Relaxed structures: Pnma PtSi(100) on Pnma FeB(001)

3 cells of PtSi(100) on 4 of FeB(001), with [001] along [010]; the film is strained by +1.3% and −1.7% in the plane and +0.3% along its normal. The learned potential PET-MAD placed the film on the substrate, for up to three pairs of terminations. DFT then relaxed up to 6 Å on each side of the interface, with the rest of the substrate held and the rest of the film rigid, and the same atoms of each slab alone.

The interface (48 B, 48 Fe, 30 Pt and 30 Si atoms), relaxed in r2SCAN+rVV10:
156
Lattice="5.8315 0 0 0 10.9543 0 0 0 40.32" pbc="T T F"
Fe 2.187 3.719 7.435
Fe 5.103 3.719 7.435
Fe 2.187 9.196 7.435
Fe 5.103 9.196 7.435
B 0.729 5.282 7.453
B 3.645 5.282 7.453
B 0.729 10.759 7.453
B 3.645 10.759 7.453
B 2.187 0.195 8.384
B 5.103 0.195 8.384
Fe 0.729 1.758 8.403
Fe 3.645 1.758 8.403
B 2.187 5.673 8.384
B 5.103 5.673 8.384
Fe 0.729 7.236 8.403
Fe 3.645 7.236 8.403
B 2.187 2.934 9.487
B 5.103 2.934 9.487
Fe 0.729 4.497 9.469
Fe 3.645 4.497 9.469
B 2.187 8.411 9.487
B 5.103 8.411 9.487
Fe 0.729 9.974 9.469
Fe 3.645 9.974 9.469
Fe 2.187 0.98 10.436
Fe 5.103 0.98 10.436
B 0.729 2.543 10.418
B 3.645 2.543 10.418
Fe 2.187 6.457 10.436
Fe 5.103 6.457 10.436
B 0.729 8.02 10.418
B 3.645 8.02 10.418
Fe 2.187 3.719 11.502
Fe 5.103 3.719 11.502
B 0.729 5.282 11.52
B 3.645 5.282 11.52
Fe 2.187 9.196 11.502
Fe 5.103 9.196 11.502
B 0.729 10.759 11.52
B 3.645 10.759 11.52
B 2.187 0.195 12.452
B 5.103 0.195 12.452
Fe 0.729 1.758 12.47
Fe 3.645 1.758 12.47
B 2.187 5.673 12.452
B 5.103 5.673 12.452
Fe 0.729 7.236 12.47
Fe 3.645 7.236 12.47
Fe 0.729 4.497 13.536
Fe 3.645 4.497 13.536
Fe 0.729 9.974 13.536
Fe 3.645 9.974 13.536
B 2.187 2.934 13.554
B 5.103 2.934 13.554
B 2.187 8.411 13.554
B 5.103 8.411 13.554
Fe 2.194 0.985 14.532
Fe 5.105 0.984 14.528
B 0.732 2.54 14.477
B 3.648 2.54 14.48
Fe 2.19 6.485 14.507
Fe 5.106 6.479 14.499
B 0.734 8.035 14.474
B 3.648 8.032 14.482
B 0.734 5.288 15.539
B 3.647 5.285 15.544
Fe 2.189 3.698 15.561
Fe 5.11 3.696 15.56
Fe 2.193 9.18 15.588
Fe 5.117 9.184 15.586
B 0.735 10.753 15.626
B 3.655 10.755 15.608
B 2.196 0.173 16.544
B 5.113 0.187 16.548
Fe 0.75 1.779 16.542
B 2.192 5.669 16.48
B 5.105 5.674 16.463
Fe 0.767 7.263 16.503
Fe 3.642 7.254 16.534
Fe 3.652 1.778 16.558
Fe 0.744 4.523 17.517
Fe 3.621 4.503 17.537
Fe 3.672 9.965 17.592
B 2.195 3.004 17.703
B 5.103 2.973 17.66
B 2.194 8.456 17.721
B 5.132 8.454 17.742
Fe 0.74 9.974 17.665
Fe 5.238 6.474 18.382
Fe 2.118 1.011 18.542
Fe 5.195 1.087 18.549
B 3.627 2.6 18.612
B 0.746 2.734 18.64
Fe 2.221 6.425 18.567
B 0.771 8.001 18.62
B 3.636 8.112 18.616
Si 4.919 4.309 19.438
Si 4.111 10.575 19.831
Si 4.216 6.96 20.253
Pt 0.702 10.707 20.636
Pt 3.194 1.699 20.748
Pt 0.816 3.309 20.768
Pt 0.726 7.109 20.796
Pt 3.03 5.102 20.859
Pt 3.012 8.854 20.904
Si 5.388 1.559 21.685
Si 5.351 8.967 21.76
Si 5.444 5.157 21.852
Si 2.423 10.757 22.464
Si 2.501 3.402 22.594
Si 2.447 7.055 22.606
Pt 3.788 1.579 23.535
Pt 0.216 3.461 23.633
Pt 3.799 5.281 23.623
Pt 0.211 7.127 23.625
Pt 3.791 8.953 23.635
Pt 0.201 10.766 23.571
Si 1.502 1.61 24.554
Si 1.491 5.277 24.574
Si 1.494 8.961 24.561
Si 4.399 3.409 25.4
Si 4.399 7.061 25.4
Si 4.399 10.712 25.4
Pt 3.092 1.595 26.357
Pt 0.859 3.418 26.42
Pt 3.092 5.247 26.357
Pt 0.859 7.069 26.42
Pt 3.092 8.898 26.357
Pt 0.859 10.72 26.42
Si 5.383 1.599 27.372
Si 5.383 5.25 27.372
Si 5.383 8.902 27.372
Si 2.421 3.424 28.261
Si 2.421 7.075 28.261
Si 2.421 10.727 28.261
Pt 3.731 1.601 29.126
Pt 3.731 5.253 29.126
Pt 3.731 8.904 29.126
Pt 0.135 3.429 29.215
Pt 0.135 7.081 29.215
Pt 0.135 10.732 29.215
Si 1.46 1.602 30.252
Si 1.46 5.253 30.252
Si 1.46 8.905 30.252
Si 4.422 3.42 31.119
Si 4.422 7.072 31.119
Si 4.422 10.723 31.119
Pt 3.188 1.594 31.946
Pt 3.188 5.246 31.946
Pt 3.188 8.897 31.946
Pt 0.852 3.42 32.056
Pt 0.852 7.072 32.056
Pt 0.852 10.723 32.056
Si 5.416 1.596 32.855
Si 5.416 5.247 32.855
Si 5.416 8.899 32.855

The strained slab of Pnma PtSi(100) alone (30 Pt and 30 Si atoms), relaxed in r2SCAN+rVV10:
60
Lattice="5.8315 0 0 0 10.9543 0 0 0 26.88" pbc="T T F"
Si 4.439 3.587 6.915
Si 4.44 7.239 6.913
Si 4.443 10.89 6.912
Pt 3.174 1.766 7.739
Pt 3.173 5.419 7.741
Pt 3.174 9.072 7.737
Pt 0.808 3.588 7.919
Pt 0.808 7.239 7.919
Pt 0.809 10.889 7.919
Si 5.417 1.756 8.713
Si 5.417 5.409 8.714
Si 5.416 9.059 8.713
Si 2.599 3.515 9.559
Si 2.599 7.167 9.558
Si 2.599 10.818 9.559
Pt 3.928 1.66 10.611
Pt 3.928 5.31 10.612
Pt 3.927 8.962 10.611
Pt 0.331 3.47 10.723
Pt 0.332 7.122 10.724
Pt 0.331 10.774 10.723
Si 1.639 1.661 11.566
Si 1.639 5.312 11.566
Si 1.639 8.966 11.567
Si 4.501 3.526 12.452
Si 4.501 7.177 12.452
Si 4.501 10.828 12.452
Pt 3.193 1.712 13.409
Pt 3.193 5.363 13.409
Pt 3.193 9.015 13.409
Pt 0.961 3.534 13.472
Pt 0.961 7.185 13.472
Pt 0.961 10.837 13.472
Si 5.485 1.715 14.424
Si 5.485 5.367 14.424
Si 5.485 9.018 14.424
Si 2.523 3.54 15.313
Si 2.523 7.192 15.313
Si 2.523 10.843 15.313
Pt 3.833 1.718 16.179
Pt 3.833 5.369 16.179
Pt 3.833 9.02 16.179
Pt 0.237 3.546 16.267
Pt 0.237 7.197 16.267
Pt 0.237 10.849 16.267
Si 1.562 1.718 17.304
Si 1.562 5.37 17.304
Si 1.562 9.021 17.304
Si 4.524 3.537 18.171
Si 4.524 7.188 18.171
Si 4.524 10.839 18.171
Pt 3.29 1.711 18.999
Pt 3.29 5.362 18.999
Pt 3.29 9.014 18.999
Pt 0.954 3.537 19.109
Pt 0.954 7.188 19.109
Pt 0.954 10.84 19.109
Si 5.518 1.712 19.907
Si 5.518 5.364 19.907
Si 5.518 9.015 19.907

The interface (48 B, 48 Fe, 30 Pt and 30 Si atoms), relaxed in r2SCAN+rVV10:
156
Lattice="5.8315 0 0 0 10.9543 0 0 0 40.32" pbc="T T F"
Fe 2.187 0.98 7.347
Fe 5.103 0.98 7.347
B 0.729 2.543 7.329
B 3.645 2.543 7.329
Fe 2.187 6.457 7.347
Fe 5.103 6.457 7.347
B 0.729 8.02 7.329
B 3.645 8.02 7.329
Fe 2.187 3.719 8.413
Fe 5.103 3.719 8.413
B 0.729 5.282 8.431
B 3.645 5.282 8.431
Fe 2.187 9.196 8.413
Fe 5.103 9.196 8.413
B 0.729 10.759 8.431
B 3.645 10.759 8.431
B 2.187 0.195 9.363
B 5.103 0.195 9.363
Fe 0.729 1.758 9.381
Fe 3.645 1.758 9.381
B 2.187 5.673 9.363
B 5.103 5.673 9.363
Fe 0.729 7.236 9.381
Fe 3.645 7.236 9.381
Fe 0.729 4.497 10.447
Fe 3.645 4.497 10.447
Fe 0.729 9.974 10.447
Fe 3.645 9.974 10.447
B 2.187 2.934 10.465
B 5.103 2.934 10.465
B 2.187 8.411 10.465
B 5.103 8.411 10.465
Fe 2.187 0.98 11.414
Fe 5.103 0.98 11.414
B 0.729 2.543 11.396
B 3.645 2.543 11.396
Fe 2.187 6.457 11.414
Fe 5.103 6.457 11.414
B 0.729 8.02 11.396
B 3.645 8.02 11.396
Fe 2.187 3.719 12.48
Fe 5.103 3.719 12.48
B 0.729 5.282 12.498
B 3.645 5.282 12.498
Fe 2.187 9.196 12.48
Fe 5.103 9.196 12.48
B 0.729 10.759 12.498
B 3.645 10.759 12.498
B 2.187 0.195 13.43
B 5.103 0.195 13.43
Fe 0.729 1.758 13.448
Fe 3.645 1.758 13.448
B 2.187 5.673 13.43
B 5.103 5.673 13.43
Fe 0.729 7.236 13.448
Fe 3.645 7.236 13.448
B 2.188 2.945 14.516
B 5.101 2.947 14.51
Fe 0.732 4.52 14.514
Fe 3.637 4.527 14.522
B 2.187 8.42 14.526
B 5.108 8.42 14.535
Fe 0.732 9.982 14.52
Fe 3.646 9.992 14.527
Fe 2.194 0.987 15.458
Fe 5.094 0.981 15.454
B 0.725 2.559 15.45
B 3.648 2.566 15.454
Fe 2.185 6.478 15.482
Fe 5.103 6.477 15.488
B 0.736 8.04 15.479
B 3.645 8.037 15.459
Fe 2.183 3.744 16.522
Fe 5.099 3.781 16.478
Fe 2.206 9.224 16.543
Fe 5.1 9.224 16.542
B 0.728 5.323 16.582
B 3.644 5.318 16.595
B 0.738 10.799 16.561
B 3.644 10.806 16.612
Fe 0.712 1.787 17.405
B 2.187 0.244 17.507
B 5.113 0.234 17.478
Fe 3.628 1.815 17.482
B 2.182 5.694 17.475
B 5.108 5.674 17.512
Fe 3.623 7.292 17.512
Fe 0.752 7.288 17.591
B 5.103 2.954 18.381
Fe 3.595 4.434 18.546
Fe 0.778 4.46 18.541
Fe 0.776 9.923 18.482
B 2.097 2.854 18.575
B 5.144 8.426 18.584
Fe 3.644 10.021 18.62
B 2.204 8.456 18.67
Si 5.378 6.284 19.545
Si 3.591 2.397 19.869
Pt 0.547 2.212 19.987
Pt 3.646 7.769 20.178
Si 5.348 9.571 20.366
Pt 1.587 5.926 20.806
Pt 1.861 9.806 21.006
Pt 4.224 0.533 21.105
Pt 4.064 4.507 21.066
Si 0.58 3.964 21.655
Si 0.658 7.873 21.846
Si 0.739 0.837 21.916
Si 3.522 6.329 22.524
Si 3.543 2.587 22.555
Si 3.603 9.856 22.749
Pt 1.383 2.62 23.647
Pt 4.901 8.034 23.625
Pt 4.924 4.366 23.69
Pt 1.346 6.322 23.721
Pt 4.922 0.833 23.762
Pt 1.348 9.911 23.77
Si 2.63 4.47 24.614
Si 2.611 0.803 24.669
Si 2.636 8.071 24.654
Si 5.519 2.596 25.488
Si 5.519 6.248 25.488
Si 5.519 9.899 25.488
Pt 4.211 0.782 26.444
Pt 4.211 4.434 26.444
Pt 4.211 8.085 26.444
Pt 1.978 2.604 26.508
Pt 1.978 6.256 26.508
Pt 1.978 9.907 26.508
Si 0.671 0.786 27.46
Si 0.671 4.437 27.46
Si 0.671 8.089 27.46
Si 3.54 2.611 28.349
Si 3.54 6.262 28.349
Si 3.54 9.914 28.349
Pt 4.851 0.788 29.214
Pt 4.851 4.439 29.214
Pt 4.851 8.091 29.214
Pt 1.255 2.616 29.303
Pt 1.255 6.268 29.303
Pt 1.255 9.919 29.303
Si 2.58 0.789 30.339
Si 2.58 4.44 30.339
Si 2.58 8.092 30.339
Si 5.542 2.607 31.206
Si 5.542 6.258 31.206
Si 5.542 9.91 31.206
Pt 4.308 0.781 32.034
Pt 4.308 4.433 32.034
Pt 4.308 8.084 32.034
Pt 1.972 2.607 32.144
Pt 1.972 6.259 32.144
Pt 1.972 9.91 32.144
Si 0.705 0.782 32.943
Si 0.705 4.434 32.943
Si 0.705 8.085 32.943
